Relaxed structures from a DFT study of one Zr atom on free-standing monolayer 1H-TaS2 with one Ta vacancy

They can include metastable forms and reference structures, such as a clean host or a free molecule. Learned potentials proposed many of the starting structures, and made any amorphous part.

A slab (S32Ta15Zr, net moment 2 μB), relaxed in rev-vdW-DF2:
48
Lattice="13.3021 0 0 -6.6511 11.52 0 0 0 17" pbc="T T F"
S 4.777 10.44 6.2
S 6.634 1.905 6.45
S 4.956 4.794 6.446
S 8.334 4.819 6.42
S 3.303 7.623 6.444
S 1.598 10.579 6.438
S 10.01 1.949 6.455
S 1.653 4.732 6.514
S -1.649 4.822 6.503
S -3.306 7.682 6.511
S -0.034 7.657 6.541
S 6.683 7.701 6.462
S -1.726 10.596 6.519
S -0.033 1.793 6.739
S 3.227 1.864 6.656
S -5.122 10.603 6.73
Ta 4.962 8.762 7.94
Ta 3.437 11.441 7.923
Ta -1.623 2.911 8.044
Ta 5.039 2.913 8.032
Ta 8.289 2.923 7.987
Ta 3.297 5.748 8.029
Ta 6.662 5.714 7.985
Ta 9.946 5.735 8.044
Ta -4.944 8.673 8.041
Ta 1.707 8.677 8.006
Ta -0.016 11.501 8.03
Ta 0.039 5.71 8.09
Ta -1.692 8.706 8.09
Ta 1.582 2.923 8.178
Ta -3.339 11.422 8.181
S 9.975 1.889 9.511
S 3.374 7.7 9.539
S 6.619 7.697 9.512
S 1.71 10.6 9.54
S 5.001 10.571 9.526
S 6.704 1.923 9.584
S 5.007 4.846 9.587
S 8.299 4.8 9.593
S -1.688 4.85 9.633
S -3.297 7.634 9.624
S 0.023 7.689 9.576
S 3.456 1.994 9.697
S 1.711 4.878 9.698
S -1.572 10.571 9.695
S -0.116 2.186 9.925
S -4.814 10.321 9.933
Zr 1.641 0.948 10.8

A slab (S32Ta15Zr, net moment 2 μB), relaxed in rev-vdW-DF2:
48
Lattice="13.3021 0 0 -6.6511 11.52 0 0 0 17" pbc="T T F"
S 6.653 1.905 6.928
S -0.004 2.017 6.938
S -1.661 4.83 6.911
S 1.649 4.837 6.921
S 4.976 4.807 6.936
S 8.329 4.806 6.929
S -3.296 7.673 6.914
S -0.001 7.68 6.904
S 3.287 7.673 6.92
S -4.911 10.516 6.936
S -1.642 10.537 6.915
S 1.636 10.543 6.911
S 4.901 10.515 6.937
S 3.307 1.912 6.961
S 9.992 1.912 6.956
S 6.649 7.7 6.96
Zr 13.299 0.001 8.503
Ta 5.037 2.893 8.5
Ta 8.272 2.904 8.5
Ta -1.694 2.976 8.501
Ta 1.683 2.968 8.5
Ta 6.664 5.712 8.5
Ta -3.306 5.774 8.5
Ta -0.015 5.807 8.5
Ta 3.316 5.766 8.5
Ta -4.918 8.575 8.5
Ta -1.625 8.617 8.5
Ta 1.615 8.628 8.501
Ta 4.921 8.577 8.5
Ta -3.234 11.491 8.5
Ta -0.002 11.498 8.5
Ta 3.227 11.499 8.5
S 3.308 1.912 10.039
S 9.991 1.911 10.044
S 6.649 7.7 10.04
S 6.653 1.905 10.072
S -0.004 2.018 10.065
S -1.661 4.831 10.09
S 1.649 4.838 10.079
S 4.976 4.807 10.064
S 8.329 4.806 10.071
S -3.296 7.673 10.086
S -0.001 7.681 10.096
S 3.287 7.673 10.08
S -4.91 10.515 10.066
S -1.642 10.537 10.085
S 1.636 10.543 10.089
S 4.9 10.514 10.065

A slab (S32Ta15Zr, net moment 2 μB), relaxed in rev-vdW-DF2:
48
Lattice="13.3021 0 0 -6.6511 11.52 0 0 0 17" pbc="T T F"
S 3.312 1.911 6.437
S 6.654 1.899 6.386
S 9.99 1.907 6.434
S -1.671 4.819 6.399
S 1.676 4.806 6.386
S 4.972 4.812 6.386
S 8.319 4.802 6.372
S -3.313 7.666 6.402
S -0.006 7.673 6.434
S 3.314 7.669 6.399
S 6.649 7.7 6.436
S -1.654 10.578 6.382
S 1.648 10.57 6.388
S -0.01 1.895 6.603
S -5.027 10.58 6.604
S 5.011 10.583 6.587
Ta -1.665 2.932 7.964
Ta 1.648 2.932 7.957
Ta 5.052 2.91 7.953
Ta 8.254 2.921 7.956
Ta 0.016 5.737 7.972
Ta 6.658 5.69 7.952
Ta 9.953 5.74 7.964
Ta 3.321 5.756 7.968
Ta -4.93 8.631 7.962
Ta 4.929 8.642 7.955
Ta -1.682 8.693 7.973
Ta 1.675 8.67 7.974
Ta -3.287 11.47 7.963
Ta 0 11.506 7.969
Ta 3.283 11.474 7.964
S 3.317 1.915 9.49
S 6.652 1.911 9.539
S 9.98 1.912 9.496
S -1.678 4.845 9.543
S 4.981 4.807 9.536
S 8.309 4.799 9.549
S -3.292 7.645 9.539
S -0.006 7.674 9.503
S 3.296 7.653 9.543
S 6.648 7.694 9.486
S 1.679 4.829 9.555
S -1.628 10.565 9.565
S 1.622 10.559 9.559
S -0.006 2.178 9.767
S -4.758 10.423 9.785
S 4.761 10.43 9.775
Zr -6.649 11.518 10.628
